Relaxed surfaces of ZrTi2VC4 (Cmmm)

Miller indices refer to the conventional cell with roughly a = 6.2 Å, b = 8.8 Å, c = 3.1 Å. A slab's termination, or an adsorbate's site, needn't be the most stable one. Unless it was free, the lattice is the bulk crystal's, which may come from another functional.

A (201) slab (16 C, 8 Ti, 4 V and 4 Zr atoms), relaxed in RPBE:
32
Lattice="6.2396 0 0 0.0063 6.2396 0 0 0 21.7762" pbc="T T F"
Zr 1.566 1.565 7.547
C 6.17 6.164 7.479
C 3.186 3.183 7.56
C 6.169 3.178 7.572
C 3.184 6.166 7.572
Ti 4.668 1.574 7.687
Ti 1.579 4.666 7.687
V 4.665 4.66 7.779
C 4.633 4.628 9.706
Zr 0.016 0.016 9.804
Ti 3.11 0.017 9.804
C 1.619 1.618 9.804
C 4.623 1.615 9.782
Ti 0.02 3.11 9.804
V 3.096 3.093 9.834
C 1.619 4.621 9.782
V 1.588 1.586 11.942
C 3.064 0.058 11.994
Ti 4.664 1.569 11.972
C 0.061 3.064 11.994
C 3.065 3.062 11.972
Ti 1.574 4.663 11.972
Zr 4.668 4.663 11.972
C 0.051 0.051 12.07
V 0.019 0.019 13.997
Ti 3.105 0.013 14.089
Ti 0.016 3.105 14.089
C 1.498 1.496 14.216
C 4.754 1.501 14.204
Zr 3.118 3.114 14.229
C 1.506 4.753 14.204
C 4.759 4.755 14.297

A (201) slab with CO added as an adsorbate (17 C, 1 O, 8 Ti, 4 V and 4 Zr atoms), relaxed in RPBE with the first 16 atoms held:
34
Lattice="6.2396 0 0 0.0063 6.2396 0 0 0 21.7762" pbc="T T F"
C 6.17 6.164 6.229
Zr 1.566 1.565 6.297
C 3.186 3.183 6.31
C 6.169 3.178 6.322
C 3.184 6.166 6.322
Ti 4.668 1.574 6.437
Ti 1.579 4.666 6.437
V 4.665 4.66 6.529
C 4.623 1.615 8.532
C 1.619 4.621 8.532
C 4.633 4.628 8.456
Zr 0.016 0.016 8.554
Ti 3.11 0.017 8.554
C 1.619 1.618 8.554
Ti 0.02 3.11 8.554
V 3.096 3.093 8.584
C 3.07 0.046 10.739
V 1.59 1.588 10.669
Ti 4.657 1.572 10.709
C 0.049 3.07 10.74
C 3.073 3.069 10.715
Ti 1.576 4.655 10.709
Zr 4.67 4.665 10.716
C 0.053 0.053 10.811
V 0.104 0.104 12.709
Ti 3.022 0.043 12.795
Ti 0.047 3.022 12.796
C 4.769 1.502 12.942
Zr 3.07 3.067 12.946
C 1.507 4.765 12.942
C 1.498 1.497 12.95
C 4.764 4.756 13.264
C 4.816 4.814 14.587
O 4.854 4.857 15.773
